Relaxed surfaces of Nb2TaC2 (Immm)

Miller indices refer to the conventional cell with roughly a = 3.1 Å, b = 4.4 Å, c = 9.4 Å. A slab's termination, or an adsorbate's site, needn't be the most stable one. Unless it was free, the lattice is the bulk crystal's, which may come from another functional.

A (010) slab (12 C, 12 Nb and 6 Ta atoms), relaxed in r2SCAN:
30
Lattice="3.106 0 0 0 9.3391 0 0 0 26.1473" pbc="T T F"
C 1.553 1.572 7.327
C 1.553 7.767 7.327
Ta 0 0 7.574
Nb 0 2.979 7.583
Nb 0 6.36 7.583
Nb 1.553 1.589 9.727
C 0 3.103 9.706
C 0 6.236 9.706
Nb 1.553 7.75 9.727
Ta 1.553 4.67 9.753
Nb 0 3.027 11.94
Nb 0 6.312 11.94
Ta 0 0 11.979
C 1.553 1.547 11.962
C 1.553 7.792 11.962
Nb 1.553 1.643 14.207
C 0 3.122 14.185
Ta 1.553 4.67 14.168
C 0 6.217 14.185
Nb 1.553 7.696 14.207
Ta 0 0 16.394
C 1.553 1.566 16.441
Nb 0 3.08 16.42
Nb 0 6.259 16.42
C 1.553 7.773 16.441
Nb 1.553 1.691 18.564
Ta 1.553 4.67 18.573
Nb 1.553 7.649 18.564
C 0 3.098 18.821
C 0 6.241 18.821

A (010) slab with Nb2Ta beyond the crystal's formula (18 C, 20 Nb and 10 Ta atoms), relaxed in r2SCAN:
48
Lattice="3.106 0 0 0 18.6783 0 0 0 23.8978" pbc="T T F"
C 1.553 7.731 7.317
C 1.553 10.884 7.323
C 1.553 17.214 7.334
Nb 0 3.069 7.601
Nb 0 6.314 7.576
Ta 0 9.31 7.561
Nb 0 12.293 7.589
Nb 0 15.73 7.597
Ta 0 18.652 7.658
Nb 1.553 1.61 9.749
C 0 3.104 9.723
Ta 1.553 4.663 9.732
C 0 6.219 9.706
Nb 1.553 7.733 9.714
Nb 1.553 10.921 9.722
C 0 12.439 9.711
C 0 15.572 9.715
Nb 1.553 17.099 9.729
Ta 1.553 13.999 9.763
Nb 0 6.297 11.94
C 1.553 7.778 11.945
Ta 0 9.325 11.936
C 1.553 10.875 11.948
Nb 0 12.359 11.948
Nb 0 15.659 11.949
C 1.553 17.142 11.95
Ta 0 0.014 11.962
C 1.553 1.561 11.953
Nb 0 3.042 11.958
Nb 1.553 7.73 14.149
Ta 1.553 14.019 14.135
Nb 1.553 1.606 14.184
C 0 3.121 14.191
Ta 1.553 4.676 14.166
C 0 6.235 14.175
Nb 1.553 10.918 14.168
C 0 12.445 14.182
C 0 15.578 14.186
Nb 1.553 17.097 14.175
Ta 0 9.366 16.24
Ta 0 0.03 16.337
Nb 0 3.025 16.322
Nb 0 6.27 16.297
Nb 0 12.287 16.301
Nb 0 15.724 16.309
C 1.553 1.608 16.581
C 1.553 10.803 16.564
C 1.553 17.134 16.575

A (010) slab with Ta beyond the crystal's formula (18 C, 18 Nb and 10 Ta atoms), relaxed in r2SCAN:
46
Lattice="3.106 0 0 0 18.6783 0 0 0 23.8978" pbc="T T F"
C 1.553 1.638 7.395
C 1.553 7.693 7.361
C 1.553 17.221 7.435
Nb 0 3.041 7.629
Nb 0 6.197 7.579
Ta 0 0.079 7.657
Nb 0 15.845 7.747
Ta 0 9.106 7.794
C 0 12.512 9.472
Nb 1.553 11.067 9.582
C 0 6.13 9.708
Nb 1.553 7.642 9.691
Ta 1.553 14.025 9.684
Nb 1.553 1.561 9.796
C 0 3.064 9.758
Ta 1.553 4.597 9.824
C 0 15.62 9.841
Nb 1.553 17.139 9.875
Ta 0 9.373 11.773
C 1.553 10.929 11.777
Nb 0 6.336 11.919
C 1.553 7.829 11.884
Nb 0 12.42 11.879
C 1.553 1.51 12.013
Nb 0 3.003 11.978
Nb 0 15.597 12.019
C 1.553 17.089 12.121
Ta 0 18.644 12.125
Nb 1.553 10.878 14.022
Ta 1.553 4.743 14.073
C 0 6.275 14.14
Nb 1.553 7.779 14.101
C 0 12.398 14.057
Nb 1.553 1.698 14.207
C 0 3.209 14.19
Ta 1.553 13.993 14.214
Nb 1.553 16.951 14.316
C 0 15.505 14.426
Ta 0 0.233 16.104
Ta 0 9.26 16.241
Nb 0 12.172 16.151
Nb 0 3.142 16.319
Nb 0 6.298 16.269
C 1.553 1.646 16.537
C 1.553 7.701 16.503
C 1.553 10.796 16.463
